Relaxed crystal structures

AgScHf2S6 (P-31m), relaxed in r2SCAN+rVV10:
{"group": "P-31m", "cell": {"a": 6.341, "c": 12.269}, "sites": [["Ag", "2c", "1/3", "2/3", 0], ["Sc", "2e", 0, 0, 0.2602], ["Hf", "4h", "1/3", "2/3", 0.2675], ["S", "6k", 0.3371, 0, 0.1428], ["S", "6k", 0.6646, 0, 0.3771]]}

SrSc2Hf4S12 (P-31m), relaxed in r2SCAN+rVV10:
{"group": "P-31m", "cell": {"a": 6.341, "c": 12.965}, "sites": [["Sr", "1a", 0, 0, 0], ["Sc", "2e", 0, 0, 0.284], ["Hf", "4h", "1/3", "2/3", 0.2755], ["S", "6k", 0.3344, 0, 0.162], ["S", "6k", 0.6569, 0, 0.3834]]}

SrLu2Hf4S12 (P-31m), relaxed in r2SCAN+rVV10:
{"group": "P-31m", "cell": {"a": 6.424, "c": 12.964}, "sites": [["Sr", "1a", 0, 0, 0], ["Lu", "2e", 0, 0, 0.2876], ["Hf", "4h", "1/3", "2/3", 0.2726], ["S", "6k", 0.3375, 0, 0.16], ["S", "6k", 0.6434, 0, 0.3827]]}

SrLu2Hf4S12 (P-31m), relaxed in r2SCAN:
{"group": "P-31m", "cell": {"a": 6.454, "c": 13.28}, "sites": [["Sr", "1a", 0, 0, 0], ["Lu", "2e", 0, 0, 0.2836], ["Hf", "4h", "1/3", "2/3", 0.2682], ["S", "6k", 0.3364, 0, 0.1588], ["S", "6k", 0.6425, 0, 0.3754]]}

SrLu2Hf4S12 (C2/m), relaxed in r2SCAN+rVV10:
{"group": "C2/m", "cell": {"a": 6.442, "b": 11.122, "c": 13.069, "beta": 99.9}, "sites": [["Sr", "2a", 0, 0, 0], ["Lu", "4i", 0.4219, 0, 0.2757], ["Hf", "8j", 0.4221, 0.3334, 0.2754], ["S", "4i", 0.7238, 0, 0.1582], ["S", "8j", 0.2077, 0.1725, 0.158], ["S", "4i", 0.1107, 0, 0.3826], ["S", "8j", 0.6333, 0.1741, 0.3821]]}

ThHf2S6 (P-31m), relaxed in r2SCAN+rVV10:
{"group": "P-31m", "cell": {"a": 6.634, "c": 5.874}, "sites": [["Th", "1a", 0, 0, 0], ["Hf", "2c", "1/3", "2/3", 0], ["S", "6k", 0.3583, 0, 0.241]]}

ThS2 (P-3m1), relaxed in r2SCAN+rVV10:
{"group": "P-3m1", "cell": {"a": 4.22, "c": 5.799}, "sites": [["Th", "1a", 0, 0, 0], ["S", "2d", "1/3", "2/3", 0.2352]]}

SrLu2HfS6 (C2/m), relaxed in r2SCAN+rVV10:
{"group": "C2/m", "cell": {"a": 6.653, "b": 11.467, "c": 12.895, "beta": 100.03}, "sites": [["Sr", "4g", 0, 0.3312, 0], ["Hf", "4i", 0.4263, 0, 0.2794], ["Lu", "8j", 0.4251, 0.3333, 0.2769], ["S", "4i", 0.7044, 0, 0.1526], ["S", "8j", 0.22, 0.163, 0.1517], ["S", "4i", 0.1416, 0, 0.3788], ["S", "8j", 0.6189, 0.1589, 0.3797]]}

BaLu2Hf4S12 (C2/m), relaxed in r2SCAN+rVV10:
{"group": "C2/m", "cell": {"a": 6.441, "b": 11.134, "c": 13.516, "beta": 99.63}, "sites": [["Ba", "2a", 0, 0, 0], ["Lu", "4i", 0.424, 0, 0.2833], ["Hf", "8j", 0.4243, 0.3334, 0.2831], ["S", "4i", 0.7268, 0, 0.17], ["S", "8j", 0.2117, 0.173, 0.1698], ["S", "4i", 0.1119, 0, 0.3865], ["S", "8j", 0.6343, 0.1741, 0.3862]]}

BaY2Hf4S12 (C2/m), relaxed in r2SCAN+rVV10:
{"group": "C2/m", "cell": {"a": 6.514, "b": 11.252, "c": 13.521, "beta": 99.9}, "sites": [["Ba", "2a", 0, 0, 0], ["Y", "4i", 0.4241, 0, 0.286], ["Hf", "8j", 0.4227, 0.3334, 0.2814], ["S", "4i", 0.7287, 0, 0.1692], ["S", "8j", 0.2072, 0.1746, 0.169], ["S", "4i", 0.102, 0, 0.3859], ["S", "8j", 0.6383, 0.1788, 0.3857]]}

BaLu2Hf4S12 (P-3), relaxed in r2SCAN+rVV10:
{"group": "P-3", "cell": {"a": 6.437, "c": 13.479}, "sites": [["Ba", "1a", 0, 0, 0], ["Hf", "2c", 0, 0, 0.2917], ["Hf", "2d", "1/3", "2/3", 0.2841], ["Lu", "2d", "1/3", "2/3", 0.7189], ["S", "6g", 0.0138, 0.3315, 0.1739], ["S", "6g", 0.3239, 0.3369, 0.3878]]}

BaLu2Hf4S12 (P1), no spin, relaxed in r2SCAN+rVV10:
{"group": "P1", "cell": {"a": 6.434, "b": 6.438, "c": 13.563, "alpha": 94.8, "beta": 80.77, "gamma": 120.02}, "sites": [["Ba", "1a", -0.0008, 0.003, 0.003], ["Hf", "1a", 0.2386, -0.0028, 0.284], ["Hf", "1a", 0.5724, 0.6641, 0.2839], ["Lu", "1a", 0.9052, 0.3303, 0.2847], ["S", "1a", 0.2886, 0.3297, 0.1712], ["S", "1a", 0.9431, 0.6715, 0.1714], ["S", "1a", 0.5975, 0.9842, 0.1712], ["S", "1a", 0.5225, 0.3314, 0.3866], ["S", "1a", 0.8711, 0.9822, 0.3869], ["S", "1a", 0.2202, 0.68, 0.3866], ["Hf", "1a", 0.0972, 0.0011, 0.7093], ["Hf", "1a", 0.7611, 0.3344, 0.7172], ["Lu", "1a", 0.427, 0.6678, 0.72], ["S", "1a", 0.044, 0.671, 0.8279], ["S", "1a", 0.3888, 0.3197, 0.8279], ["S", "1a", 0.7401, 0.0159, 0.8279], ["S", "1a", 0.8054, 0.6629, 0.6125], ["S", "1a", 0.4665, 0.0131, 0.6125], ["S", "1a", 0.1163, 0.3241, 0.6125]]}

BaLu2Hf4S12 (C2/m), relaxed in r2SCANh:
{"group": "C2/m", "cell": {"a": 6.48, "b": 11.195, "c": 13.839, "beta": 99.33}, "sites": [["Ba", "2a", 0, 0, 0], ["Lu", "4i", 0.4218, 0, 0.2789], ["Hf", "8j", 0.422, 0.3334, 0.2783], ["S", "4i", 0.7276, 0, 0.1684], ["S", "8j", 0.2099, 0.1726, 0.1682], ["S", "4i", 0.1067, 0, 0.3786], ["S", "8j", 0.6309, 0.1746, 0.3782]]}

BaLu2Hf4S12 (P-1), relaxed in r2SCAN+rVV10:
{"group": "P-1", "cell": {"a": 6.441, "b": 6.433, "c": 13.478, "alpha": 98.9, "beta": 85.91, "gamma": 120.04}, "sites": [["Ba", "1a", 0, 0, 0], ["Lu", "2i", 0.3295, 0.0946, 0.2839], ["Hf", "2i", 0.6633, 0.7612, 0.283], ["Hf", "2i", 0.9964, 0.4275, 0.2832], ["S", "2i", 0.6699, 0.0568, 0.1701], ["S", "2i", 0.328, 0.4022, 0.1699], ["S", "2i", 0.9825, 0.7109, 0.1699], ["S", "2i", 0.9823, 0.1287, 0.3868], ["S", "2i", 0.6801, 0.4776, 0.3865], ["S", "2i", 0.3316, 0.7801, 0.3865]]}

BaLu2Hf4S12 (C2/m), relaxed in r2SCAN+rVV10:
{"group": "I2/m", "cell": {"a": 6.446, "b": 11.145, "c": 14.886, "beta": 105.39}, "sites": [["Ba", "2a", 0, 0, 0], ["Lu", "4i", 0.5049, 0, 0.2695], ["Hf", "8j", 0.5025, 0.3333, 0.2399], ["S", "4i", 0.7761, 0, 0.16], ["S", "8j", 0.266, 0.1652, 0.1559], ["S", "4i", 0.207, 0, 0.3601], ["S", "8j", 0.7326, 0.1833, 0.3552]]}

BaLu2Hf4S12 (Cmcm), relaxed in r2SCAN+rVV10:
{"group": "Cmcm", "cell": {"a": 11.132, "b": 6.439, "c": 26.645}, "sites": [["Ba", "4c", 0, 0.6748, 0.25], ["Lu", "8f", 0, 0.0002, 0.1084], ["Hf", "16h", 0.3334, 0.0006, 0.1085], ["S", "8f", 0, 0.3428, 0.1651], ["S", "16h", 0.1729, 0.8276, 0.1652], ["S", "8f", 0, 0.6518, 0.0568], ["S", "16h", 0.1741, 0.1744, 0.0569]]}
